Relaxed structures: Aea2 Si2CN4(100) on Fm-3m SrF2(110)

3 cells of Si2CN4(100) on 4 of SrF2(110), with [01-1] along [1-1-2]; the film is strained by −2.5% and −4.3% in the plane and +3.2% along its normal. The learned potential PET-MAD placed the film on the substrate, for up to three pairs of terminations. DFT then relaxed up to 6 Å on each side of the interface, with the rest of the substrate held and the rest of the film rigid, and the same atoms of each slab alone.

The strained slab of Aea2 Si2CN4(100) alone (21 C, 84 N and 42 Si atoms), relaxed in r2SCAN+rVV10:
147
Lattice="4.0827 5.7739 0 -12.2482 5.7739 0 0 0 32" pbc="T T F"
N -1.344 2.311 7.217
N -4.047 3.288 7.195
C -10.092 5.135 7.233
N 2.782 5.228 7.205
N -4.083 6.141 7.162
N -6.778 7.125 7.18
C -3.292 7.065 7.233
N -6.788 9.972 7.161
C -0.55 3.234 7.26
N 0.283 4.088 7.258
N -9.285 6.009 7.271
N -2.468 7.925 7.267
Si -2.957 2.18 7.546
Si -5.692 6.011 7.521
Si -8.397 9.864 7.527
Si -5.421 3.116 8.103
Si 1.403 5.056 8.105
Si -8.146 6.967 8.1
N -6.136 4.648 8.411
N 0.677 6.581 8.417
N -8.855 8.501 8.41
N -5.204 2.466 9.726
N 1.61 4.399 9.726
N -1.523 5.446 9.677
N -7.923 6.319 9.724
N -11.052 7.383 9.681
N -4.25 9.303 9.68
Si -7.195 4.781 9.78
Si -0.391 6.703 9.781
Si -9.914 8.634 9.779
C 0.264 1.043 10.206
C -2.458 4.882 10.2
C -5.181 8.735 10.204
N -0.636 0.424 10.707
N -3.359 4.262 10.697
N -6.079 8.112 10.703
Si -4.873 3.553 11.015
Si 1.936 5.483 11.018
Si -7.593 7.404 11.015
N -6.179 4.647 11.161
N 0.625 6.571 11.163
N -8.899 8.498 11.16
N -4.742 2.787 12.555
N 2.063 4.711 12.555
N -7.464 6.636 12.555
Si -6.226 5.477 12.663
Si 0.578 7.402 12.663
Si -8.948 9.326 12.663
N -1.907 2.044 12.974
N -4.629 5.893 12.974
N -7.35 9.742 12.974
C -1.158 2.95 13.22
C -3.879 6.799 13.22
C -6.601 10.648 13.22
N -0.372 3.809 13.454
N -9.898 5.734 13.454
N -3.094 7.658 13.454
Si -5.894 2.879 13.825
Si 0.91 4.803 13.825
Si -8.616 6.728 13.825
N -6.582 4.422 13.959
N 0.223 6.347 13.959
N -9.304 8.271 13.959
N -5.23 2.49 15.339
N 1.574 4.414 15.339
N -7.952 6.339 15.339
Si -7.256 4.8 15.474
Si -0.451 6.724 15.474
Si -9.977 8.649 15.474
N 0.991 1.877 15.845
N -1.731 5.726 15.845
N -4.453 9.575 15.845
C 0.202 1.022 16.086
C -2.52 4.872 16.086
C -5.242 8.721 16.086
N -3.272 3.966 16.33
N 3.532 5.891 16.33
N -5.994 7.816 16.33
Si -4.871 3.547 16.634
Si 1.934 5.472 16.634
Si -7.593 7.396 16.634
N -6.106 4.707 16.746
N 0.698 6.631 16.746
N -8.828 8.556 16.746
N -4.742 2.787 18.174
N 2.063 4.711 18.174
N -7.464 6.636 18.174
Si -6.226 5.477 18.282
Si 0.578 7.402 18.282
Si -8.948 9.326 18.282
N -1.907 2.044 18.594
N -4.629 5.893 18.594
N -7.35 9.742 18.594
C -1.158 2.95 18.84
C -3.879 6.799 18.84
C -6.601 10.648 18.84
N -0.372 3.809 19.074
N -9.898 5.734 19.074
N -3.094 7.658 19.074
Si -5.894 2.879 19.444
Si 0.91 4.803 19.444
Si -8.616 6.728 19.444
N -6.582 4.422 19.578
N 0.223 6.347 19.578
N -9.304 8.271 19.578
N -5.178 2.506 20.944
N 1.627 4.431 20.944
N -7.9 6.355 20.944
Si -7.302 4.765 21.088
Si -0.498 6.69 21.088
Si -10.024 8.615 21.088
N 0.967 1.727 21.377
N -1.754 5.577 21.377
N -4.476 9.426 21.377
C 0.122 1.04 21.879
C -2.599 4.89 21.879
C -5.321 8.739 21.879
Si -4.973 3.505 22.331
Si 1.832 5.43 22.331
Si -7.695 7.354 22.331
N -3.409 4.158 22.401
N -6.191 4.691 22.393
N 3.396 6.083 22.401
N 0.614 6.616 22.393
N -6.13 8.007 22.401
N -8.912 8.54 22.393
N 1.595 4.38 23.693
N -7.931 6.304 23.693
N -1.127 8.229 23.693
Si -6.749 5.105 24.014
Si 0.055 7.03 24.014
Si -9.471 8.954 24.014
Si 0.129 4.396 24.524
Si -9.397 6.321 24.524
Si -2.593 8.245 24.524
C -1.663 2.49 24.821
N -0.51 2.895 24.832
N -10.037 4.819 24.832
C -4.385 6.34 24.821
N -3.232 6.744 24.832
C -7.107 10.189 24.821
N -2.749 2.007 24.851
N -7.37 3.856 24.901
N -0.565 5.781 24.901
N -5.471 5.856 24.851
N -10.092 7.705 24.901
N -8.193 9.706 24.851
